Relaxed surfaces of LaSeF (P63/mmc)

Miller indices refer to the conventional cell with roughly a = 4.2 Å, c = 8.2 Å. A slab's termination, or an adsorbate's site, needn't be the most stable one. Unless it was free, the lattice is the bulk crystal's, which may come from another functional.

A (10-10) slab (8 F, 8 La and 8 Se atoms), relaxed in r2SCAN:
24
Lattice="4.2229 0 0 0 8.2473 0 0 0 31.4876" pbc="T T F"
F 2.111 6.185 7.902
La 0 6.185 9.117
Se 2.111 0.037 10.249
Se 2.111 4.087 10.249
La 0 2.062 11.491
F 0 6.185 11.469
F 2.111 2.062 12.715
La 2.111 6.185 12.688
Se 0 0.005 13.909
Se 0 4.119 13.909
La 2.111 2.062 15.138
F 2.111 6.185 15.133
La 0 6.185 16.349
F 0 2.062 16.355
Se 2.111 4.129 17.578
Se 2.111 8.242 17.578
La 0 2.062 18.8
F 0 6.185 18.773
F 2.111 2.062 20.019
La 2.111 6.185 19.996
Se 0 4.161 21.238
Se 0 8.21 21.238
La 2.111 2.062 22.37
F 0 2.062 23.585

A (10-11) slab (20 F, 20 La and 20 Se atoms), relaxed in r2SCAN:
60
Lattice="8.4458 0 0 2.1115 9.0218 0 0 0 32.3559" pbc="T T F"
Se 8.452 0.174 8.013
F 4.322 6.593 8.146
F 8.303 6.664 8.148
La 2.097 6.415 9.133
F 4.222 0.502 9.282
La 6.325 6.192 9.257
Se 4.239 3.742 9.521
Se 8.451 3.841 9.493
La 2.033 1.468 9.723
La 6.416 1.462 9.729
F 8.449 1.01 11.024
Se 4.279 7.668 11.195
Se 8.391 7.661 11.208
F 2.113 5.315 11.387
F 6.341 5.228 11.467
La 4.202 4.682 12.486
La 8.478 4.691 12.477
Se 2.219 2.273 12.77
Se 6.219 2.257 12.779
La 2.108 8.947 13.131
La 6.336 8.883 13.242
F 4.202 8.429 14.283
F 8.466 8.438 14.293
Se 2.099 6.053 14.504
Se 6.347 6.06 14.55
F 8.447 3.621 14.681
F 4.221 3.702 14.77
La 2.118 3.209 15.857
La 6.327 3.198 15.85
Se 4.216 0.795 16.188
Se 8.453 0.815 16.168
La 4.216 7.422 16.499
La 8.453 7.433 16.506
F 2.113 6.929 17.586
F 6.333 7.01 17.675
Se 8.433 4.571 17.806
Se 4.235 4.579 17.852
F 2.132 2.202 18.073
F 6.314 2.193 18.063
La 8.444 1.748 19.114
La 4.226 1.684 19.225
Se 4.115 8.358 19.586
Se 8.561 8.374 19.577
La 2.133 5.95 19.87
La 6.303 5.94 19.879
F 8.439 5.403 20.889
F 4.221 5.316 20.969
Se 6.39 2.97 21.148
Se 2.055 2.963 21.161
F 4.22 0.6 21.332
La 2.19 0.142 22.633
La 6.252 0.147 22.627
Se 2.095 6.889 22.835
Se 6.33 6.79 22.863
F 8.446 1.108 23.074
La 8.456 4.439 23.099
La 4.238 4.217 23.223
F 2.012 4.038 24.21
F 6.477 3.967 24.208
Se 4.217 1.436 24.343

A (10-13) slab (20 F, 20 La and 20 Se atoms), relaxed in r2SCAN:
60
Lattice="8.4458 0 0 2.1115 13.7255 0 0 0 26.6274" pbc="T T F"
F 8.445 5.714 7.836
Se 8.446 2.687 7.88
F 4.223 4.525 7.9
La 1.976 4.821 8.71
La 6.469 4.819 8.711
Se 2.151 7.9 9.024
Se 6.296 7.899 9.022
La 6.336 11.037 9.471
La 2.112 11.056 9.465
F 4.216 10.093 9.617
F 8.454 10.062 9.589
Se 4.253 13.222 9.918
Se 8.419 13.214 9.917
F 2.316 2.713 10
F 6.13 2.709 10
La 8.447 1.776 10.636
La 4.222 1.783 11.035
Se 8.447 4.882 11.127
Se 4.222 4.941 11.183
La 4.225 8.028 11.199
La 8.446 8.028 11.172
F 2.091 7.113 12.11
F 6.355 7.106 12.1
Se 2.102 10.322 12.219
Se 6.343 10.323 12.224
F 2.112 13.544 12.267
F 6.334 13.529 12.381
La 4.191 12.614 13.121
La 8.477 12.614 13.123
Se 2.111 2.032 13.314
Se 6.334 2.032 13.314
La 2.143 5.176 13.506
La 6.303 5.176 13.505
F 8.446 4.261 14.246
F 4.223 4.246 14.36
Se 4.232 7.468 14.408
Se 8.437 7.467 14.403
F 4.243 10.677 14.517
F 8.425 10.684 14.527
La 2.109 9.762 15.428
Se 2.113 12.849 15.445
La 6.334 9.762 15.455
Se 6.333 12.908 15.5
La 8.447 2.281 15.592
La 4.221 2.288 15.991
F 1.907 1.351 16.627
F 6.539 1.355 16.627
Se 2.082 4.568 16.709
Se 6.362 4.576 16.71
F 2.118 7.697 17.01
F 6.326 7.728 17.039
La 4.222 6.734 17.163
La 8.445 6.753 17.156
Se 4.183 9.89 17.603
Se 8.484 9.891 17.605
La 4.358 12.968 17.918
La 8.311 12.971 17.917
Se 4.223 1.377 18.747
F 2.112 13.265 18.727
F 6.335 12.076 18.791

A (11-24) slab (14 F, 14 La and 14 Se atoms), relaxed in r2SCAN:
42
Lattice="7.3143 0 0 0 11.8046 0 0 0 24.491" pbc="T T F"
F 5.994 2.622 7.737
F 1.32 8.525 7.737
Se 0.079 5.73 7.876
Se 7.236 11.633 7.876
La 0.937 2.911 8.099
La 6.377 8.813 8.099
F 2.499 1.259 9.01
F 4.816 7.161 9.01
La 4.924 1.253 9.338
Se 3.523 4.215 9.317
La 2.39 7.155 9.338
Se 3.791 10.117 9.317
La 6.014 5.644 10.63
La 1.3 11.546 10.63
Se 7.281 2.712 10.794
Se 0.033 8.615 10.794
F 1.143 5.708 10.865
F 6.172 11.61 10.865
Se 3.657 1.23 12.245
La 2.447 4.181 12.245
F 4.903 4.181 12.245
Se 3.657 7.132 12.245
F 2.411 10.083 12.245
La 4.868 10.083 12.245
F 1.143 2.654 13.626
F 6.172 8.557 13.626
Se 7.281 5.65 13.697
Se 0.033 11.552 13.697
La 6.014 2.719 13.861
La 1.3 8.621 13.861
La 2.39 1.207 15.153
Se 3.523 4.147 15.174
La 4.924 7.109 15.153
Se 3.791 10.049 15.174
F 4.816 1.201 15.481
F 2.499 7.103 15.481
La 0.937 5.451 16.392
La 6.377 11.354 16.392
Se 0.079 2.632 16.615
Se 7.236 8.534 16.615
F 5.994 5.74 16.754
F 1.32 11.642 16.754
